Relaxed structures from a DFT study of interstitial H in amorphous In-Ga-Zn oxide (In:Ga:Zn = 2:2:1)

They can include metastable forms and reference structures, such as a clean host or a free molecule. Learned potentials proposed many of the starting structures, and made any amorphous part.

A periodic cell (Ga28HIn28O98Zn14, charge +1), relaxed in HSE06:
169
Lattice="12.9777 0 0 0 12.9777 0 0 0 12.9777" pbc="T T T"
O 5.18 5.703 0.094
O 7.748 7.75 0.113
Ga 9.251 10.674 0.147
Ga 6.196 11.153 0.179
Zn 4.86 3.681 0.372
Zn 2.133 2.391 0.534
In 3.324 6.607 0.462
In 12.887 10.235 0.473
O 6.004 12.94 0.458
In 10.923 5.151 0.648
O 9.438 3.754 0.704
Ga 9.518 7.774 0.781
O 1.94 9.995 0.913
O 3.256 0.921 1.053
O 4.737 10.264 1.051
O 9.104 0.771 1.17
O 7.717 10.88 1.176
O 12.737 12.287 1.175
O 9.982 9.463 1.396
In 6.503 6.731 1.471
Ga 0.51 6.914 1.531
O 12.567 8.488 1.688
O 12.494 5.44 1.956
O 9.86 6.444 2.001
O 4.668 7.489 2.07
In 7.316 0.14 2.161
O 1.67 3.247 2.233
O 2.164 6.542 2.245
O 4.641 3.518 2.309
In 9.58 2.469 2.363
O 7.088 5.005 2.438
O 11.654 2.675 2.561
Ga 4.748 9.253 2.619
Zn 3.877 0.236 2.664
Ga 0.057 3.91 2.769
Ga 2.074 10.347 2.752
Zn 8.025 9.781 2.875
O 7.545 2.133 2.96
Ga 12.602 12.294 3.049
Ga 6.304 3.496 3.071
O 7.586 7.723 3.054
O 0.333 10.572 3.197
In 11.492 9.402 3.315
O 5.641 0.043 3.414
Ga 3.133 3.294 3.352
In 8.698 5.769 3.528
O 10.996 11.528 3.546
O 2.87 11.787 3.549
O 3.164 9.124 3.589
O 6.063 9.744 3.739
O 8.143 11.748 3.723
In 3.254 6.756 3.931
O 0.161 0.649 4.151
O 3.408 1.663 4.208
O 9.363 3.89 4.151
O 9.58 9.187 4.274
O 9.886 1.189 4.385
H 9.335 8.258 4.363
O 12.948 3.984 4.596
O 2.95 4.588 4.636
Ga 9.681 12.331 4.569
In 11.751 2.115 4.658
Zn 6.478 11.449 4.754
O 6.098 3.336 4.921
O 5.024 6.661 5.031
In 6.672 7.968 5.047
O 12.249 8.251 4.976
Zn 1.79 1.022 5.125
In 5.268 1.198 5.188
In 8.283 2.447 5.256
O 8.239 6.512 5.415
In 3.407 11.086 5.447
O 2.314 7.269 5.691
O 7.233 0.837 5.904
Zn 5.284 4.88 5.885
Ga 0.916 8.384 5.898
O 5.158 12.119 5.993
O 7.243 9.727 6.111
Ga 12.332 4.563 6.246
Zn 9.149 9.954 6.162
O 1.494 10.079 6.227
O 9.757 11.736 6.311
Ga 2.343 4.04 6.385
O 2.254 12.61 6.432
O 10.948 5.771 6.507
Ga 11.422 7.548 6.532
O 11.672 2.882 6.585
O 1.752 2.296 6.694
O 4.135 9.586 6.709
Zn 3.944 7.503 6.79
In 8.831 5.184 6.866
O 0.903 4.996 7.147
O 12.024 12.898 7.081
O 8.801 3.192 7.16
O 3.902 4.457 7.228
O 10.077 8.584 7.187
O 4.851 1.574 7.334
In 0.57 11.645 7.258
O 5.837 7.66 7.398
O 0.035 7.761 7.445
O 6.522 4.862 7.578
In 6.593 0.343 7.817
In 6.006 9.757 7.816
In 2.972 0.942 8.017
Ga 10.337 12.593 7.966
In 12.546 1.785 8.091
In 2.781 9.774 8.307
In 5.275 3.341 8.472
Ga 6.511 6.43 8.535
O 8.407 6.433 8.528
O 8.546 12.953 8.532
O 2.889 7.623 8.649
In 1.152 6.442 8.669
Ga 9.174 8.158 8.689
O 6.296 11.573 8.928
O 1.105 0.538 9.034
O 10.734 1.204 8.967
O 0.973 10.51 8.979
O 3.378 11.974 8.984
In 8.968 2.279 9.108
O 7.809 9.298 9.14
O 6.809 2.016 9.283
O 10.47 11.217 9.357
O 4.54 9.636 9.476
O 3.152 2.478 9.633
O 12.891 3.007 9.756
In 8.313 11.328 9.926
O 10.129 3.885 9.995
O 4.939 4.593 10.113
O 10.066 7.492 10.102
O 6.07 7.152 10.247
Zn 4.142 7.867 10.216
Ga 4.81 11.418 10.197
O 1.914 5.204 10.286
Zn 9.391 5.634 10.263
O 12.801 6.774 10.334
In 1.702 11.935 10.327
Zn 1.412 2.034 10.419
Ga 3.287 4.029 10.643
O 4.953 0.193 10.913
Ga 11.499 3.06 10.933
Ga 11.352 11.083 10.925
Ga 11.52 7.801 11.136
In 7.238 8.657 11.237
In 6.681 1.164 11.393
O 8.688 2.08 11.386
Zn 6.104 5.46 11.366
O 7.981 5.153 11.498
Ga 0.557 5.518 11.493
O 8.919 9.86 11.515
O 6.025 10.376 11.527
O 12.959 11.899 11.485
O 3.253 11.286 11.637
O 8.112 12.572 11.579
O 11.984 9.494 11.682
O 11.258 1.491 12.045
O 12.212 4.373 12.112
O 3.62 8.178 12.073
O 1.155 1.371 12.189
Ga 9.553 0.632 12.345
Ga 8.167 3.574 12.374
O 3.13 3.784 12.466
O 10.513 11.859 12.451
Zn 4.068 0.165 12.589
Ga 12.655 0.405 12.631
O 6.452 2.894 12.623
O 10.778 6.989 12.616
O 1.251 6.557 12.836
Ga 3.41 9.852 12.76

A periodic cell (Ga28HIn28O98Zn14, charge +1), relaxed in r2SCAN:
169
Lattice="12.9777 0 0 0 12.9777 0 0 0 12.9777" pbc="T T T"
O 5.202 5.669 0.077
O 7.784 7.747 0.099
Ga 9.258 10.688 0.155
Ga 6.197 11.057 0.208
Zn 4.857 3.646 0.392
In 3.295 6.505 0.419
O 6.006 12.861 0.42
Zn 2.135 2.414 0.51
In 10.925 5.117 0.602
In 12.755 10.119 0.645
O 9.421 3.748 0.713
Ga 9.573 7.779 0.726
O 1.887 9.922 0.91
O 3.386 1.051 1.028
O 4.713 10.208 1.044
O 9.044 0.793 1.177
O 10.219 9.465 1.2
O 7.724 10.728 1.181
O 12.844 12.285 1.154
In 6.487 6.704 1.448
Ga 0.512 6.805 1.552
O 12.557 8.334 1.782
O 12.463 5.349 1.96
O 9.877 6.456 1.957
In 7.215 0.195 2.143
O 4.608 7.443 2.067
O 1.646 3.167 2.232
O 2.163 6.386 2.24
O 4.614 3.595 2.336
In 9.54 2.495 2.384
O 7.143 4.984 2.415
O 11.645 2.572 2.552
Ga 4.719 9.202 2.621
Zn 3.773 0.247 2.659
Ga 2.014 10.323 2.732
Ga 0.028 3.824 2.756
Zn 8.004 9.698 2.919
O 7.494 2.149 2.999
O 7.486 7.671 3.034
Ga 12.595 12.291 3.005
Ga 6.284 3.551 3.102
O 0.238 10.513 3.111
In 11.364 9.315 3.32
O 10.935 11.586 3.314
O 5.537 0.058 3.388
Ga 3.103 3.294 3.354
In 8.724 5.87 3.54
O 2.723 11.825 3.518
O 3.131 9.153 3.619
O 8.003 11.795 3.643
O 6.014 9.721 3.754
In 3.237 6.718 3.924
O 9.492 9.182 4.099
O 3.35 1.668 4.231
O 9.37 3.922 4.171
O 0.094 0.554 4.257
O 9.822 1.192 4.344
Ga 9.602 12.33 4.295
O 12.933 3.921 4.593
O 2.893 4.572 4.649
In 11.697 2.078 4.663
Zn 6.439 11.412 4.773
O 6.071 3.34 4.954
O 12.248 8.242 4.985
Zn 1.755 1 5.123
O 4.992 6.648 5.056
In 6.677 7.961 5.056
In 5.241 1.177 5.182
In 8.246 2.458 5.248
O 8.121 6.432 5.447
In 3.356 11.046 5.391
O 2.299 7.263 5.696
O 7.229 0.799 5.893
Zn 5.283 4.89 5.916
Ga 0.906 8.392 5.9
Zn 9.183 9.783 5.887
O 9.806 11.649 6.032
O 5.091 12.101 5.962
O 7.258 9.793 6.078
Ga 12.286 4.56 6.207
O 1.462 10.101 6.242
H 10.733 11.856 6.276
Ga 2.309 4.035 6.386
O 2.237 12.611 6.439
O 10.917 5.767 6.488
Ga 11.416 7.542 6.518
O 11.611 2.872 6.599
O 1.68 2.283 6.743
O 4.133 9.576 6.687
Zn 3.959 7.504 6.765
In 8.815 5.158 6.877
O 0.853 4.962 7.144
O 8.783 3.154 7.182
O 3.867 4.447 7.237
O 10.099 8.627 7.157
O 11.875 12.822 7.189
O 4.867 1.573 7.333
In 0.577 11.683 7.349
O 5.873 7.681 7.369
O 0.028 7.761 7.455
O 6.509 4.856 7.604
In 6.676 0.411 7.838
In 6.023 9.792 7.783
In 3.015 0.9 8.028
In 12.727 1.946 8.05
In 2.793 9.77 8.301
In 5.246 3.342 8.493
Ga 6.527 6.449 8.524
O 8.422 6.449 8.528
Ga 10.526 12.822 8.472
O 8.7 0.098 8.576
In 1.167 6.438 8.648
O 2.925 7.616 8.632
Ga 9.18 8.184 8.64
O 6.362 11.629 8.914
O 1.096 0.514 8.991
O 0.987 10.488 9.028
O 3.391 11.963 9.007
O 7.815 9.319 9.119
O 10.933 1.467 9.242
In 8.968 2.396 9.169
O 6.812 2.032 9.312
O 4.585 9.646 9.46
O 10.504 11.254 9.472
O 3.185 2.474 9.641
O 0.052 3.105 9.775
In 8.312 11.32 9.945
O 10.175 3.976 9.984
O 4.939 4.599 10.133
O 10.064 7.571 10.089
O 6.082 7.16 10.235
Zn 4.161 7.865 10.206
Ga 4.851 11.409 10.208
O 1.953 5.25 10.285
Zn 9.432 5.706 10.307
O 12.782 6.728 10.292
Zn 1.46 2.007 10.438
In 1.724 11.926 10.379
Ga 3.284 4.046 10.655
Ga 11.525 3.001 10.848
O 4.954 0.196 10.892
Ga 11.372 11.044 11.043
Ga 11.555 7.802 11.105
In 7.301 8.639 11.219
In 6.696 1.14 11.423
O 8.708 2.112 11.39
Zn 6.115 5.476 11.352
O 12.928 11.985 11.407
O 7.984 5.15 11.478
Ga 0.538 5.473 11.461
O 8.98 9.88 11.496
O 6.1 10.39 11.493
O 8.169 12.588 11.585
O 12.074 9.464 11.706
O 3.292 11.268 11.673
O 11.289 1.52 12.102
O 12.228 4.307 12.094
O 3.619 8.132 12.056
O 1.237 1.31 12.18
Ga 9.587 0.662 12.379
Ga 8.148 3.587 12.394
O 3.113 3.865 12.497
O 10.772 6.932 12.532
O 10.543 11.885 12.529
Zn 4.076 0.137 12.585
Ga 12.682 0.404 12.637
O 6.453 2.858 12.67
O 1.212 6.521 12.822
Ga 3.358 9.793 12.77

A periodic cell (Ga28HIn28O98Zn14, charge +1), relaxed in HSE06:
169
Lattice="12.9777 0 0 0 12.9777 0 0 0 12.9777" pbc="T T T"
O 5.177 5.677 0.071
O 7.778 7.733 0.087
Ga 9.265 10.662 0.149
Ga 6.209 11.066 0.212
Zn 4.857 3.657 0.383
O 6.021 12.862 0.443
Zn 2.142 2.368 0.524
In 3.323 6.586 0.453
In 10.932 5.124 0.607
In 12.778 10.112 0.646
O 9.434 3.753 0.694
Ga 9.564 7.765 0.725
O 1.895 9.942 0.925
O 4.715 10.23 1.048
O 3.32 0.951 1.053
O 12.809 12.261 1.142
O 9.04 0.811 1.168
O 10.207 9.444 1.2
O 7.733 10.711 1.167
In 6.497 6.7 1.435
Ga 0.528 6.811 1.561
O 12.575 8.346 1.79
O 12.48 5.355 1.946
O 9.865 6.439 1.95
O 4.644 7.462 2.036
In 7.222 0.217 2.146
O 1.652 3.175 2.238
O 4.619 3.555 2.331
O 2.183 6.43 2.255
In 9.539 2.507 2.369
O 7.126 4.987 2.406
O 11.636 2.597 2.549
Ga 4.726 9.209 2.614
Zn 3.783 0.229 2.697
Ga 0.033 3.831 2.753
Ga 2.022 10.303 2.758
Zn 8.018 9.696 2.91
O 7.504 2.159 2.987
O 7.489 7.66 3.029
Ga 12.598 12.289 2.999
Ga 6.286 3.545 3.095
O 0.251 10.52 3.123
In 11.381 9.324 3.331
O 10.949 11.584 3.328
O 5.558 0.084 3.407
Ga 3.108 3.293 3.358
In 8.709 5.859 3.527
O 3.137 9.101 3.588
O 2.765 11.776 3.558
O 8.011 11.816 3.626
O 6.026 9.72 3.739
In 3.221 6.737 3.952
O 9.352 3.92 4.143
O 9.51 9.192 4.089
O 0.104 0.578 4.219
O 3.357 1.673 4.248
O 9.831 1.199 4.344
Ga 9.609 12.336 4.287
In 11.701 2.084 4.642
O 12.912 3.934 4.583
O 2.888 4.575 4.648
Zn 6.418 11.428 4.724
O 6.076 3.349 4.944
In 6.681 7.957 5.034
O 12.253 8.257 5.005
Zn 1.748 1.017 5.138
O 4.988 6.67 5.051
In 5.249 1.197 5.196
In 8.26 2.471 5.245
O 8.109 6.416 5.43
In 3.357 11.085 5.449
O 2.297 7.286 5.713
O 7.226 0.845 5.909
Zn 5.293 4.904 5.91
Ga 0.901 8.406 5.93
Zn 9.179 9.776 5.882
O 9.806 11.642 6.014
O 5.109 12.118 5.96
O 7.251 9.754 6.078
Ga 12.297 4.553 6.213
O 1.464 10.11 6.268
H 10.726 11.849 6.269
Ga 2.315 4.035 6.392
O 10.926 5.763 6.488
Ga 11.419 7.539 6.526
O 2.225 12.626 6.458
O 11.642 2.854 6.581
O 1.678 2.291 6.747
O 4.127 9.605 6.712
Zn 3.953 7.529 6.777
In 8.818 5.185 6.878
O 0.863 4.974 7.144
O 8.799 3.188 7.17
O 3.884 4.427 7.223
O 10.09 8.611 7.156
O 11.867 12.772 7.19
O 4.865 1.568 7.348
O 5.849 7.685 7.39
In 0.583 11.683 7.372
O 0.024 7.751 7.468
O 6.511 4.871 7.61
In 6.673 0.399 7.832
In 6.028 9.786 7.783
In 3.003 0.919 8.037
In 12.695 1.92 8.058
In 2.796 9.773 8.324
In 5.27 3.343 8.472
Ga 6.527 6.461 8.529
O 8.419 6.462 8.527
Ga 10.504 12.787 8.453
O 8.682 0.048 8.556
In 1.167 6.438 8.663
O 2.906 7.629 8.651
Ga 9.186 8.192 8.653
O 6.352 11.621 8.905
O 1.076 0.503 8.98
O 1.003 10.491 9.037
O 3.382 11.986 9.019
In 8.978 2.395 9.146
O 7.813 9.313 9.129
O 10.896 1.44 9.194
O 6.836 2.029 9.284
O 4.582 9.66 9.463
O 10.492 11.241 9.482
O 3.152 2.451 9.629
O 0.014 3.074 9.769
In 8.303 11.318 9.946
O 10.167 3.963 9.992
O 4.942 4.557 10.124
O 10.105 7.551 10.062
O 6.075 7.16 10.243
Zn 4.158 7.886 10.217
Ga 4.847 11.425 10.203
O 1.95 5.217 10.281
Zn 9.423 5.702 10.303
O 12.828 6.755 10.328
Zn 1.433 2.002 10.44
In 1.719 11.932 10.378
Ga 3.287 4.012 10.643
O 4.976 0.195 10.912
Ga 11.518 3.02 10.872
Ga 11.368 11.043 11.045
Ga 11.563 7.8 11.114
In 7.274 8.65 11.227
Zn 6.101 5.462 11.346
In 6.703 1.159 11.398
O 8.707 2.112 11.375
O 12.922 11.979 11.395
O 7.975 5.146 11.47
Ga 0.567 5.481 11.48
O 8.954 9.873 11.491
O 6.082 10.389 11.505
O 8.152 12.602 11.562
O 12.059 9.467 11.728
O 3.278 11.283 11.666
O 11.277 1.51 12.084
O 12.231 4.33 12.092
O 3.606 8.171 12.064
O 1.204 1.305 12.181
Ga 9.571 0.659 12.37
Ga 8.158 3.585 12.379
O 3.13 3.757 12.462
O 10.765 6.927 12.53
O 10.518 11.882 12.512
Zn 4.096 0.123 12.605
Ga 12.664 0.389 12.626
O 6.46 2.865 12.647
O 1.254 6.506 12.847
Ga 3.36 9.831 12.778

A periodic cell (Ga28HIn28O98Zn14, charge -1), relaxed in r2SCAN:
169
Lattice="12.9777 0 0 0 12.9777 0 0 0 12.9777" pbc="T T T"
O 5.248 5.684 0.124
O 7.762 7.759 0.096
Ga 9.185 10.726 0.071
Ga 6.126 11.058 0.247
Zn 4.902 3.664 0.4
In 3.306 6.467 0.443
Zn 2.073 2.447 0.549
O 5.916 12.859 0.462
In 12.73 10.127 0.574
O 9.479 3.613 0.719
Ga 9.541 7.813 0.744
In 10.875 5.118 0.797
O 1.847 9.883 0.877
O 8.952 0.63 1.019
O 3.247 1.001 1.042
O 12.824 12.207 0.951
O 4.659 10.179 1.084
O 10.056 9.531 1.25
O 7.695 10.824 1.189
In 6.483 6.809 1.495
Ga 0.537 6.938 1.572
O 12.528 8.437 1.821
O 12.474 5.52 2.041
O 9.724 6.48 1.999
H 11.371 0.796 2.145
O 4.582 7.45 2.104
In 7.236 0.158 2.157
In 9.798 2.107 2.214
O 2.145 6.304 2.242
O 1.644 3.248 2.278
O 4.725 3.504 2.328
Zn 3.826 0.218 2.634
O 7.111 5.16 2.586
Ga 4.543 9.216 2.686
Ga 1.911 10.344 2.715
Ga 12.319 12.528 2.794
O 11.473 3.149 2.861
Ga 0.123 4.065 2.921
Zn 8.349 9.797 2.875
O 7.711 2.205 2.955
O 7.376 7.994 3.048
O 0.178 10.734 3.032
Ga 6.422 3.563 3.091
Ga 3.179 3.266 3.33
O 5.592 0.084 3.395
O 2.851 8.967 3.502
In 11.485 9.456 3.468
O 10.897 11.584 3.543
O 2.926 11.679 3.452
In 8.655 6.12 3.701
O 8.087 11.76 3.709
In 3.236 6.695 3.92
O 0.16 0.661 4.094
O 5.441 9.824 4.125
O 3.386 1.622 4.17
O 9.616 9.123 4.215
O 9.887 1.241 4.422
O 3.023 4.537 4.642
Ga 9.623 12.357 4.605
In 11.811 2.115 4.718
O 9.119 4.319 4.738
O 0.181 4.03 4.751
Zn 6.538 11.413 4.848
O 6.069 3.305 4.913
O 12.314 8.217 5.017
Zn 1.776 0.965 5.068
O 4.991 6.64 5.059
In 6.542 8.102 5.086
In 5.267 1.211 5.166
In 8.291 2.481 5.285
In 3.557 10.969 5.33
O 8.112 6.772 5.582
O 2.321 7.132 5.741
O 7.256 0.814 5.86
Zn 5.241 4.848 5.878
Ga 0.979 8.316 5.904
Zn 9.204 9.821 5.981
O 7.251 9.852 6.114
O 1.544 10.032 6.109
O 5.192 12.142 6.053
Ga 12.327 4.586 6.326
O 9.726 11.682 6.31
O 2.318 12.546 6.336
Ga 2.299 4.015 6.361
O 11.637 2.902 6.625
O 10.975 5.806 6.588
Ga 11.454 7.577 6.571
O 1.741 2.249 6.661
In 8.823 5.144 6.728
O 4.137 9.521 6.722
Zn 3.954 7.398 6.819
O 12.039 12.896 7.027
In 0.579 11.598 7.075
O 3.844 4.466 7.245
O 10.145 8.641 7.242
O 4.837 1.6 7.3
O 8.735 3.144 7.262
O 0.9 4.931 7.258
O 5.833 7.665 7.419
O 0.087 7.771 7.487
O 6.469 4.832 7.568
In 6.565 0.324 7.778
In 6.003 9.761 7.828
In 2.985 0.889 7.939
Ga 10.332 12.555 7.918
In 12.553 1.766 8.108
In 2.78 9.744 8.281
In 5.216 3.341 8.511
Ga 6.548 6.405 8.499
O 8.439 6.371 8.503
O 8.533 12.969 8.499
In 1.159 6.418 8.713
O 2.91 7.582 8.673
Ga 9.167 8.117 8.659
O 0.951 10.508 8.862
O 1.169 0.588 8.998
O 10.755 1.128 8.979
O 6.28 11.57 8.963
O 3.396 11.933 8.953
In 8.963 2.232 9.116
O 7.786 9.256 9.105
O 6.731 1.97 9.307
O 10.434 11.153 9.275
O 4.533 9.601 9.494
O 3.202 2.522 9.667
O 12.895 3.013 9.782
In 8.305 11.297 9.855
O 10.146 3.863 10.02
O 4.934 4.616 10.175
Zn 9.382 5.594 10.232
O 6.097 7.115 10.233
O 9.977 7.494 10.164
Zn 4.166 7.818 10.222
Ga 4.79 11.37 10.233
In 1.694 11.909 10.246
O 12.731 6.73 10.333
Zn 1.455 2.048 10.389
O 1.896 5.222 10.373
Ga 3.282 4.06 10.712
Ga 11.347 11.067 10.836
O 4.866 0.163 10.922
Ga 11.515 3.087 10.981
Ga 11.479 7.791 11.146
In 7.239 8.637 11.211
O 12.862 12.065 11.184
O 8.654 2.046 11.337
In 6.624 1.121 11.37
Zn 6.151 5.46 11.387
O 8.015 5.112 11.537
O 8.909 9.86 11.457
O 8.06 12.525 11.522
Ga 0.501 5.535 11.551
O 12.003 9.498 11.636
O 5.982 10.331 11.563
O 3.199 11.218 11.632
O 11.222 1.521 12.065
O 3.643 8.091 12.079
Ga 9.53 0.584 12.219
O 1.141 1.442 12.174
O 12.205 4.363 12.211
O 10.492 11.863 12.348
Ga 8.188 3.517 12.396
Ga 12.648 0.395 12.507
Zn 4.001 0.139 12.6
O 3.126 3.919 12.572
O 6.466 2.832 12.662
O 10.827 6.965 12.666
O 1.209 6.635 12.84
Ga 3.331 9.765 12.761

A periodic cell (Ga28HIn28O98Zn14, charge -1), relaxed in HSE06:
169
Lattice="12.9777 0 0 0 12.9777 0 0 0 12.9777" pbc="T T T"
O 5.205 5.693 0.117
O 7.742 7.732 0.078
Ga 9.185 10.693 0.066
Ga 6.137 11.07 0.247
Zn 4.887 3.664 0.392
In 3.324 6.563 0.478
O 5.922 12.858 0.494
Zn 2.075 2.394 0.551
In 12.757 10.117 0.574
O 9.491 3.617 0.695
Ga 9.518 7.779 0.736
In 10.886 5.113 0.787
O 1.858 9.915 0.89
O 12.772 12.18 0.949
O 8.95 0.642 1.022
O 3.198 0.92 1.063
O 4.662 10.2 1.088
O 10.019 9.49 1.243
O 7.702 10.82 1.178
In 6.481 6.799 1.488
Ga 0.541 6.936 1.578
O 12.547 8.448 1.83
O 12.486 5.511 2.024
O 9.717 6.446 1.986
O 4.606 7.476 2.088
In 7.244 0.167 2.164
H 11.38 0.808 2.15
In 9.789 2.121 2.199
O 1.65 3.25 2.274
O 4.727 3.482 2.322
O 2.159 6.35 2.254
O 7.096 5.151 2.568
Zn 3.84 0.215 2.663
Ga 4.55 9.235 2.686
Ga 1.923 10.35 2.738
O 11.467 3.144 2.841
Ga 12.322 12.53 2.802
O 7.721 2.213 2.947
Ga 0.122 4.052 2.906
Zn 8.378 9.784 2.856
O 7.402 7.965 3.033
Ga 6.419 3.551 3.083
O 0.194 10.742 3.053
Ga 3.181 3.272 3.33
O 5.614 0.115 3.41
O 2.866 8.961 3.483
In 11.514 9.467 3.493
O 2.955 11.66 3.49
O 10.911 11.584 3.551
In 8.641 6.095 3.679
O 8.094 11.772 3.701
In 3.227 6.715 3.94
O 0.157 0.675 4.099
O 5.485 9.804 4.106
O 3.4 1.636 4.179
O 9.642 9.139 4.208
O 9.887 1.248 4.427
O 3.01 4.554 4.63
Ga 9.629 12.361 4.595
In 11.803 2.125 4.696
O 0.151 4.027 4.731
O 9.113 4.321 4.735
Zn 6.535 11.403 4.829
O 6.075 3.316 4.903
O 4.992 6.664 5.049
O 12.324 8.233 5.042
Zn 1.777 0.991 5.077
In 6.56 8.103 5.059
In 5.277 1.228 5.176
In 8.302 2.492 5.293
In 3.545 11.02 5.383
O 8.104 6.754 5.554
O 2.325 7.171 5.746
O 7.252 0.856 5.88
Zn 5.27 4.873 5.87
Ga 0.978 8.339 5.94
Zn 9.208 9.817 5.976
O 5.208 12.157 6.043
O 7.25 9.833 6.115
O 1.54 10.052 6.148
Ga 12.351 4.571 6.328
O 9.715 11.683 6.296
Ga 2.33 4.026 6.363
O 2.313 12.57 6.358
O 1.784 2.269 6.648
O 11.681 2.88 6.616
O 10.996 5.795 6.582
Ga 11.461 7.568 6.581
In 8.843 5.163 6.715
O 4.136 9.558 6.738
Zn 3.955 7.433 6.818
In 0.601 11.62 7.126
O 12.027 12.854 7.066
O 3.877 4.467 7.23
O 0.924 4.949 7.244
O 10.139 8.622 7.237
O 4.843 1.596 7.311
O 8.759 3.174 7.259
O 5.823 7.675 7.428
O 0.085 7.759 7.503
O 6.481 4.848 7.57
In 6.563 0.317 7.775
In 6.01 9.76 7.825
Ga 10.304 12.524 7.917
In 2.975 0.927 7.954
In 12.499 1.73 8.127
In 2.789 9.753 8.302
In 5.246 3.348 8.482
Ga 6.556 6.422 8.493
O 8.441 6.386 8.494
O 8.51 12.931 8.493
In 1.166 6.416 8.723
O 2.896 7.598 8.682
Ga 9.174 8.127 8.671
O 0.973 10.507 8.885
O 1.142 0.57 8.977
O 10.702 1.114 8.959
O 6.267 11.565 8.953
O 3.384 11.961 8.969
In 8.956 2.246 9.105
O 7.781 9.25 9.114
O 6.749 1.975 9.285
O 10.414 11.139 9.29
O 4.532 9.617 9.495
O 3.161 2.492 9.637
O 12.857 2.978 9.777
In 8.287 11.297 9.865
O 10.134 3.856 10.034
O 10.019 7.481 10.138
O 4.935 4.563 10.166
Zn 9.369 5.595 10.227
O 6.084 7.112 10.232
Zn 4.159 7.839 10.226
Ga 4.784 11.391 10.226
In 1.687 11.92 10.253
Zn 1.421 2.03 10.388
O 1.9 5.191 10.365
O 12.773 6.744 10.36
Ga 3.282 4.014 10.692
Ga 11.335 11.055 10.843
O 4.888 0.167 10.943
Ga 11.501 3.083 10.994
Ga 11.492 7.78 11.153
In 7.204 8.643 11.215
O 12.851 12.048 11.181
In 6.628 1.147 11.344
O 8.649 2.046 11.329
Zn 6.126 5.449 11.381
O 7.996 5.106 11.521
O 8.872 9.851 11.451
O 8.035 12.54 11.508
Ga 0.529 5.527 11.559
O 5.965 10.331 11.572
O 3.189 11.241 11.628
O 11.989 9.492 11.659
O 11.206 1.504 12.059
O 3.623 8.135 12.082
Ga 9.508 0.577 12.22
O 1.112 1.412 12.17
O 12.211 4.367 12.2
O 10.459 11.852 12.334
Ga 8.189 3.519 12.381
Ga 12.624 0.373 12.504
O 3.135 3.79 12.523
Zn 4.021 0.126 12.623
O 6.466 2.843 12.643
O 10.816 6.951 12.659
Ga 3.337 9.808 12.767
O 1.237 6.613 12.858
